Relaxed structures: amorphous Si87Al8B5 oxynitride with 46% N

A learned potential made each cell by melting and quenching, and DFT then relaxed it at 0 K.

A cell of the glass, with its volume free (Al3B2N29O34Si35), relaxed in r2SCAN+rVV10:
103
Lattice="10.5725 0 0 0 10.5725 0 0 0 10.5725" pbc="T T T"
Si 10.407 7.23 0.012
O 3.274 5.321 0.149
O 5.467 9.907 0.062
Si 3.681 3.787 0.249
Al 2.635 6.869 0.342
N 10.516 9.062 0.436
Al 6.258 0.78 0.528
N 7.767 8.288 0.499
Si 0.718 2.927 0.688
Si 6.387 7.147 0.705
Si 4.317 9.02 0.716
Si 8.869 9.327 1.236
N 8.268 0.476 1.25
O 7.062 5.827 1.342
O 0.628 1.535 1.54
O 10.099 6.533 1.464
N 4.949 7.644 1.521
N 3.118 10.004 1.512
O 0.573 4.25 1.588
O 4.464 3.761 1.691
N 5.142 1.31 1.83
O 1.952 7.747 1.778
Si 1.582 9.328 1.867
Si 5.461 2.788 2.545
Si 10.351 5.314 2.527
Si 4.109 0.277 2.665
N 7.217 2.723 2.688
O 9.163 8.775 2.725
Si 8.075 1.261 2.81
Si 7.308 5.85 2.941
Si 0.478 1.453 3.165
N 8.794 4.988 3.215
N 0.705 10.203 3.186
Al 5.245 7.899 3.42
O 6.094 4.916 3.48
O 6.906 7.288 3.547
N 5.064 9.724 3.458
N 9.445 2.028 3.55
O 1.3 2.81 3.649
O 3.033 0.955 3.7
Si 8.359 3.428 3.836
Si 10.233 9.024 3.934
O 7.574 0.267 3.969
N 0.736 5.221 4.016
O 5.018 2.793 4.141
O 0.636 7.794 4.345
B 0.86 3.828 4.453
Si 5.849 4.009 4.808
B 3.005 0.956 5.077
Si 4.949 9.697 5.126
Si 0.928 6.447 5.205
N 4.314 8.09 5.237
O 9.27 9.284 5.187
N 7.458 3.651 5.366
Si 7.949 10.228 5.409
O 1.813 1.242 5.707
O 0.428 3.524 5.732
O 4.948 4.936 5.709
N 4.149 0.494 5.804
O 2.532 6.222 5.756
N 6.468 9.646 5.947
Si 3.511 7.405 6.541
Si 1.555 2.623 6.565
Si 3.582 4.917 6.594
O 8.562 0.489 6.693
N 2.926 3.489 6.671
O 0.238 6.666 6.651
Si 7.854 4.162 6.975
O 8.615 5.592 6.984
O 6.286 7.246 7.133
Si 4.638 0.787 7.41
O 2.553 8.398 7.435
Si 6.218 8.869 7.432
O 5.861 1.829 7.651
O 8.818 3.074 7.738
N 4.065 6.152 7.698
Si 9.903 6.072 7.86
N 6.496 4.426 8.035
O 10.343 9.268 8.024
N 4.755 9.713 8.043
Si 8.93 10.157 7.985
N 0.884 2.206 8.09
Si 5.753 6.063 8.167
O 3.515 1.457 8.342
N 7.638 9.107 8.342
O 0.089 4.775 8.48
Si 10.189 3.229 8.615
Si 3.153 9.284 8.658
Si 6.096 2.937 8.877
Si 2.138 1.606 9.128
N 9.321 6.966 9.246
N 1.911 10.411 9.308
N 9.45 0.418 9.385
Si 7.823 7.794 9.417
Si 0.262 9.944 9.452
N 6.328 6.889 9.58
O 4.767 3.349 9.701
O 1.229 6.908 9.911
N 7.08 2.019 9.989
O 3.476 8.298 10.003
Si 8.682 1.585 10.348
N 9.87 2.853 10.278
N 2.255 2.759 10.46

A cell of the glass, with its volume free (Al3B2N29O34Si35), relaxed in r2SCAN+rVV10:
103
Lattice="10.7322 0 0 0 10.7322 0 0 0 10.7322" pbc="T T T"
O 1.065 10.259 0.195
Si 3.613 1.203 0.39
O 0.008 7.962 0.367
N 8.951 1.612 0.496
N 2.672 6.451 0.469
Si 8.469 3.217 0.572
Si 9.057 7.514 0.583
O 6.904 3.449 0.811
O 9.372 5.985 0.973
O 2.576 2.032 1.253
Si 5.677 4.385 1.269
O 4.367 8.594 1.446
Si 0.591 9.329 1.418
Si 5.451 9.875 1.537
O 4.567 0.605 1.616
Si 3.192 7.514 1.789
O 9.22 3.666 1.942
N 6.034 5.883 1.963
N 8.293 8.183 1.985
Al 9.207 0.976 2.146
O 4.677 3.623 2.28
N 1.738 8.364 2.295
Si 9.44 5.198 2.385
N 10.123 10.111 2.372
Si 7.201 6.988 2.594
Al 3.689 2.253 2.665
O 0.206 5.229 2.998
O 3.619 6.528 3.05
N 6.281 10.025 3.074
Si 9.186 8.981 3.328
N 8.222 5.797 3.377
Si 5.161 6.202 3.44
N 8.1 1.494 3.545
N 6.036 7.654 3.644
O 10.269 7.818 3.7
Si 6.614 0.718 3.938
Si 1.121 8.001 3.873
N 2.595 1.477 3.955
O 5.076 1.44 4.055
B 5.517 8.982 4.172
N 4.032 9.467 4.155
N 10.496 2.802 4.295
Si 0.388 4.449 4.403
Si 3.8 0.441 4.542
O 5.798 5.234 4.639
O 1.608 6.677 4.704
Si 1.381 2.277 4.81
Si 8.887 2.427 4.799
O 1.875 3.891 4.751
Si 7.455 5.293 4.823
O 1.484 9.208 4.907
N 8.582 9.394 4.92
O 7.99 3.778 5.18
Si 3.019 9.167 5.541
O 6.821 0.584 5.598
O 10.244 5.161 5.56
N 5.889 8.882 5.662
N 7.994 6.656 5.89
Si 7.505 8.308 5.861
Si 8.292 10.689 6.118
N 3.442 10.723 6.191
N 9.159 1.464 6.266
Si 1.594 6.836 6.337
N 1.148 1.625 6.372
Si 9.54 6.246 6.548
N 2.894 7.9 6.677
O 0.057 7.297 6.774
O 1.995 5.451 7.044
Si 5.822 9.841 7.11
Si 2.405 0.869 7.209
Si 10.498 2.03 7.329
N 7.649 9.441 7.341
O 3.238 2.003 7.954
N 0.181 3.609 8.017
O 9.085 5.607 7.959
N 5.715 0.482 8.191
O 5.694 2.96 8.228
O 1.626 10.589 8.208
Si 1.584 4.577 8.348
Si 3.531 7.901 8.268
N 4.843 8.965 8.296
B 6.39 1.759 8.419
O 10.198 1.251 8.708
O 4.068 6.508 8.846
O 7.67 1.741 8.904
Si 4.173 2.932 8.875
Si 9.97 4.723 8.971
N 3.013 4.179 9.195
N 2.103 8.251 9.314
N 0.649 5.652 9.443
Si 5.017 10.235 9.447
Al 7.56 9.163 9.484
Si 1.996 9.921 9.622
Si 8.926 0.962 9.67
O 8.928 10.114 9.834
O 8.994 4.035 10.017
O 8.173 7.609 10.007
Si 3.672 5.524 10.072
N 3.465 10.616 10.081
Si 1.312 7.012 10.237
O 4.559 2.203 10.277
O 5.004 4.854 10.605
N 6.157 9.865 10.667

A cell of the glass, with its volume free (Al3B2N29O34Si35), relaxed in r2SCAN+rVV10:
103
Lattice="10.846 0 0 0 10.846 0 0 0 10.846" pbc="T T T"
O 1.102 7.251 0.103
Si 2.78 7.55 0.172
O 0.164 4.325 0.34
O 6.125 7.056 0.35
O 6.097 2.229 0.637
O 3.1 2.314 0.78
O 2.847 9.056 0.778
Al 0.373 5.855 1.11
N 9.337 6.257 1.1
Si 5.258 5.887 1.207
N 3.707 6.639 1.31
O 9.705 10.4 1.268
Si 10.836 0.763 1.414
N 1.487 0.193 1.931
O 7.531 0.549 2.029
Si 6.854 1.991 2.022
Si 2.637 1.487 2.106
Si 2.69 9.782 2.252
N 3.787 0.256 2.521
N 7.965 3.206 2.494
N 1.613 5.612 2.468
N 10.001 1.408 2.719
N 5.826 5.367 2.805
Si 9.212 6.461 2.756
Si 2.826 6.729 2.825
Si 8.833 0.106 2.917
O 10.632 3.989 2.892
O 2.142 2.732 3.036
O 5.672 2.001 3.141
Si 9.52 2.891 3.309
Si 1.368 4.161 3.306
N 10.338 7.426 3.344
Si 7.156 4.424 3.359
N 2.769 8.428 3.407
O 8.644 9.381 3.363
Si 4.965 0.647 3.638
O 6.001 10.268 3.83
N 8.393 5.448 3.913
O 3.658 6.116 4.095
O 5.754 7.683 4.215
Si 5.253 6.153 4.319
N 8.759 0.445 4.801
O 6.766 3.726 4.79
O 1.558 4.361 4.907
Si 6.058 9.094 4.932
O 4.191 0.997 5.023
Si 10.623 7.421 4.965
Si 8.813 9.611 4.996
N 9.546 3.029 5.07
Si 2.666 8.215 5.242
N 1.415 7.113 5.319
Si 9.089 4.715 5.436
N 10.234 8.95 5.685
O 7.479 8.965 5.693
N 10.228 5.89 5.777
N 2.263 9.838 5.833
Si 9.497 1.457 5.931
Si 1.04 5.556 5.868
O 4.869 9.505 5.938
N 5.476 5.598 5.965
Si 3.758 10.701 6.093
Si 6.493 4.232 6.296
O 10.82 0.532 6.598
Si 0.624 9.807 6.571
N 3.499 7.513 6.75
N 8.105 4.646 6.927
O 5.74 2.99 7.004
O 3.063 3.064 6.991
O 8.6 1.734 7.283
Si 4.573 6.3 7.282
O 1.33 5.109 7.379
N 3.998 0.689 7.544
Si 4.389 2.337 7.605
N 1.076 8.719 7.923
Si 2.487 4.205 7.997
O 3.798 5.144 8.141
Si 2.733 8.278 8.105
Si 8.857 4.978 8.488
O 5.631 6.749 8.459
B 3.309 0.032 8.634
O 3.544 9.557 8.669
Si 8.45 2.022 8.857
O 9.638 3.331 9.084
O 10.09 5.933 9.091
N 4.467 2.57 9.317
O 7.153 2.923 9.264
N 1.827 3.411 9.356
O 3.033 7.333 9.438
N 2.385 0.708 9.532
Al 0.252 8.35 9.533
N 7.811 5.747 9.565
O 8.617 0.685 9.705
Si 6.212 6.117 9.835
B 1.062 0.474 10.019
Si 2.947 2.273 10.028
N 9.312 8.336 9.957
O 0.317 10.154 9.998
Si 0.292 3.213 10.107
Si 5.8 3.155 10.21
Si 9.036 6.715 10.31
Al 9.317 10.087 10.416
N 0.336 1.591 10.736
N 5.501 4.772 10.707

A cell of the glass, with its volume free (Al4B2N28O33Si33), relaxed in r2SCAN+rVV10:
100
Lattice="10.833 0 0 0 10.833 0 0 0 10.833" pbc="T T T"
O 1.046 2.479 0.029
B 8.693 4.435 0.099
N 10.159 7.554 0.245
N 6.054 1.406 0.264
N 3.804 5.334 0.36
Si 0.338 3.848 0.477
N 1.097 5.337 0.782
O 8.223 5.325 0.971
O 6.622 3.428 1.396
Si 2.735 5.971 1.391
N 2.923 7.77 1.434
O 10.103 3.309 1.537
O 8.783 9.33 1.633
Si 1.593 8.904 1.682
Si 6.632 1.808 1.841
Si 9.647 7.954 1.834
N 8.267 1.29 2.206
O 2.025 10.368 2.241
Si 8.009 5.438 2.585
N 0.287 8.303 2.646
Si 8.159 10.434 2.638
Si 9.302 2.597 2.766
O 8.791 6.869 2.757
O 6.55 10.114 2.779
O 2.748 5.407 2.94
N 5.917 2.216 3.328
O 6.487 5.338 3.261
N 8.397 3.91 3.35
Al 5.175 9.557 3.652
N 4.082 0.142 3.79
Si 6.728 3.745 3.766
Si 2.381 10.763 3.755
O 10.416 2.193 3.856
O 1.974 1.468 4.054
O 8.855 10.281 4.065
Si 0.597 8.181 4.348
Si 4.948 1.405 4.463
Si 2.213 5.421 4.459
Si 0.913 2.448 4.725
O 1.274 6.718 4.653
N 1.687 9.485 4.717
O 1.396 4.003 4.765
N 4.607 8.579 5.048
O 4.154 2.644 5.241
O 10.037 8.029 5.198
N 6.49 3.514 5.433
O 7.271 8.403 5.424
O 3.467 5.583 5.494
Al 8.298 10.83 5.562
B 5.084 3.457 5.85
N 6.012 0.783 5.895
Al 3.002 9.047 5.9
N 8.688 1.716 5.957
Si 5.79 8.168 6.121
Si 8.782 8.282 6.171
N 0.701 1.723 6.348
Si 7.123 2.172 6.271
N 3.298 10.831 6.701
Si 4.268 5.633 6.916
N 5.715 6.662 6.89
N 8.871 9.796 6.886
O 2.458 7.885 7.047
Si 1.988 0.936 7.149
Si 9.925 1.921 7.115
N 4.875 4.06 7.096
Si 4.97 0.075 7.206
O 8.526 7.111 7.248
O 5.594 9.348 7.462
O 9.861 3.441 7.709
O 6.92 2.458 7.856
Si 7.143 6.563 7.945
N 7.56 4.943 8.144
Si 6.185 3.894 8.152
N 3.353 5.686 8.341
O 9.612 0.989 8.402
Si 2.466 7.118 8.463
Si 9.003 10.285 8.497
O 5.013 0.732 8.688
O 1.761 1.105 8.708
Si 8.885 4.078 8.814
O 10.265 9.503 9.13
N 0.919 7.079 9.217
O 6.762 7.434 9.242
O 2.854 3.377 9.315
O 7.622 10.115 9.312
O 3.476 8.001 9.37
Al 6.21 9.065 9.388
N 5.428 3.91 9.642
Si 3.827 4.658 9.726
Si 2.301 2.03 9.949
Si 0.328 8.546 10.013
N 9.989 4.747 10.112
N 8.103 3.363 10.184
Si 4.823 0.503 10.347
Si 0.144 6.19 10.466
N 4.826 9.66 10.625
Si 6.448 3.07 10.658
O 3.387 1.173 10.756
Si 3.336 8.722 10.781
N 1.608 9.325 10.821

A cell of the glass, with its volume free (Al3B2N29O34Si35), relaxed in r2SCAN+rVV10:
103
Lattice="10.8829 0 0 0 10.8829 0 0 0 10.8829" pbc="T T T"
Si 10.728 8.168 0.137
Si 10.867 5.096 0.189
N 0.891 9.539 0.189
O 9.201 5.157 0.347
O 7.202 2.283 0.383
O 0.411 6.684 0.371
Si 5.468 8.021 0.505
O 7.592 10.632 0.662
N 10.337 1.084 0.757
Si 5.884 3.041 0.92
Al 7.918 9.026 1.021
N 0.571 3.827 1.237
N 6.382 4.572 1.435
N 3.366 4.924 1.422
Si 0.083 10.426 1.411
N 9.748 8.727 1.507
O 3.337 0.087 1.587
Si 8.098 4.929 1.614
Si 10.282 2.602 1.748
N 5.292 7 1.848
O 5.197 2.034 2.028
Si 4.85 5.337 1.979
Si 2.138 4.051 2.086
N 8.822 3.494 2.262
Si 3.82 1.369 2.551
N 8.112 6.446 2.561
O 7.072 8.875 2.553
N 2.664 2.554 2.821
Si 9.546 7.448 2.798
Si 6.646 7.371 2.893
Si 2.742 10.134 2.893
N 1.017 10.525 2.866
N 0.042 6.518 3.142
N 10.215 1.79 3.272
O 3.269 8.629 3.383
O 5.013 4.851 3.638
N 1.545 4.468 3.728
Si 8.927 2.771 3.807
N 3.581 0.317 3.933
B 0.828 5.625 4.001
Si 0.349 0.73 4.085
Si 2.132 3.015 4.4
N 5.824 7.283 4.411
N 9.736 8.155 4.391
O 7.751 1.903 4.534
B 10.76 7.172 4.48
Si 4.297 8.146 4.579
O 9.374 3.922 4.867
Si 5.18 5.768 4.917
O 1.241 1.759 4.969
N 7.814 10.013 5.232
O 10.501 10.685 5.156
Si 7.142 0.643 5.349
N 0.709 6.351 5.291
O 3.668 6.659 5.29
O 5.554 0.902 5.388
Si 9.422 9.496 5.386
Si 4.139 0.112 5.502
O 3.028 3.246 5.758
N 4.4 9.299 5.802
Si 9.263 3.995 6.47
N 5.204 5.181 6.543
O 3.148 0.774 6.609
O 7.917 4.873 6.752
Si 0.762 5.855 6.887
Si 3.762 6.102 6.935
O 7.311 0.64 7.082
Si 2.874 2.297 7.099
O 9.007 2.511 7.084
N 9.49 9.17 7.086
Al 7.735 9.691 7.124
N 10.716 4.453 7.191
O 2.329 5.502 7.309
Si 4.913 8.778 7.402
Si 6.544 4.68 7.62
O 0.127 7.003 7.772
O 4.093 7.4 7.798
N 6.543 8.527 7.753
Si 7.844 1.897 8.01
O 1.543 2.605 7.979
O 4.031 2.662 8.143
Si 10.6 8.503 8.144
O 4.325 9.981 8.235
N 6.587 3.041 8.259
O 1.209 9.164 8.425
Si 0.426 3.614 8.576
O 6.552 5.732 8.829
O 0.201 0.412 9.145
Al 6.914 7.383 9.086
Si 5.221 2.404 9.168
N 8.394 1 9.358
O 10.235 2.81 9.49
O 0.735 4.814 9.633
O 9.863 8.317 9.63
Si 1.398 10.29 9.588
O 2.791 0.185 9.781
N 5.558 0.794 9.783
Si 4.323 10.409 9.8
Si 9.992 1.273 9.936
Si 7.131 0.838 10.528
O 4.902 3.248 10.509
N 7.044 7.878 10.783
N 4.437 9.085 10.796

A cell of the glass, with its volume free (Al3B2N29O34Si35), relaxed in r2SCAN+rVV10:
103
Lattice="10.8999 0 0 0 10.8999 0 0 0 10.8999" pbc="T T T"
O 10.624 3.12 0.232
N 6.673 6.841 0.294
Si 7.588 5.424 0.41
O 9.169 5.322 0.801
Si 4.941 3.59 1.323
N 5.399 10.813 1.362
N 2.647 7.482 1.641
O 6.52 4.359 1.708
N 3.712 4.709 1.692
O 10.873 7.234 1.699
N 0.924 9.798 1.665
Al 0.357 2.805 1.772
O 0.79 4.679 1.796
Si 10.381 5.736 1.852
B 4.424 0.838 1.991
Al 6.583 7.55 2.086
Si 1.167 8.271 2.218
N 10.276 1.395 2.318
N 4.849 2.224 2.347
Si 3.689 6.342 2.424
O 3.249 0.46 2.571
O 7.685 0.807 2.553
O 7.935 6.598 2.566
Si 10.89 10.744 2.567
Si 2.275 4.374 2.655
Si 6.466 10.65 2.714
O 5.104 6.958 2.764
N 1.834 2.776 2.925
N 7.109 9.1 2.932
O 8.421 3.191 2.951
Si 8.886 1.65 3.203
O 9.661 9.94 3.344
Si 7.125 4.032 3.39
O 9.991 5.48 3.413
N 2.629 5.708 3.646
Si 2.456 1.399 3.705
Si 8.681 6.271 3.96
N 1.265 8.174 4.004
Si 8.435 9.149 4.018
N 5.606 0.316 4.072
N 1.068 0.361 4.089
Si 5.078 1.961 4.099
N 5.965 3.383 4.508
N 7.611 5.146 4.614
Si 1.899 6.725 4.79
N 8.946 7.723 4.813
N 9.217 1.402 4.931
Si 1.216 9.641 4.9
N 3.586 1.835 5.013
O 7.788 10.041 5.349
Si 10.834 0.918 5.394
O 0.852 5.812 5.58
O 2.667 9.792 5.622
Al 5.931 10.296 5.629
Si 6.509 4.555 5.783
O 3.055 7.227 5.821
N 10.74 10.127 5.853
Si 8.191 0.642 6.097
O 5.477 5.74 6.237
N 5.173 8.736 6.323
N 6.59 1.059 6.448
Si 8.877 7.472 6.529
Si 3.478 8.655 6.457
N 0.59 1.765 6.665
Si 3.487 2.051 6.77
O 9.577 6.08 6.866
Si 5.791 7.216 6.936
O 7.355 7.298 6.851
B 6.232 2.276 7.046
O 2.617 3.362 7.087
N 7.079 3.565 7.125
Si 0.307 5.952 7.125
Si 10.147 9.955 7.445
O 0.791 7.501 7.489
O 2.879 0.746 7.57
O 9.333 8.59 7.595
N 8.866 0.27 7.654
N 4.932 2.378 7.715
Si 1.093 3.244 7.681
Si 1.297 0.764 7.996
O 3.016 8.756 8
N 0.577 4.708 8.124
N 0.66 10.113 8.387
O 5.548 7.006 8.521
Si 1.481 8.54 8.555
Si 7.805 3.579 8.683
O 9.324 3.136 8.775
N 0.984 2.069 9.053
Si 8.183 0.62 9.222
O 7.061 2.044 9.238
Si 5.265 2.095 9.364
O 4.822 0.611 9.781
Si 10.385 2.344 9.793
O 7.405 4.595 9.891
O 7.204 10.5 10.01
O 9.447 1.007 10.126
Si 5.457 7.313 10.085
N 1.434 7.948 10.074
O 5.193 8.905 10.353
O 4.017 6.634 10.469
O 5.025 3.11 10.631
Si 5.669 10.408 10.634
Si 2.672 7.41 10.884
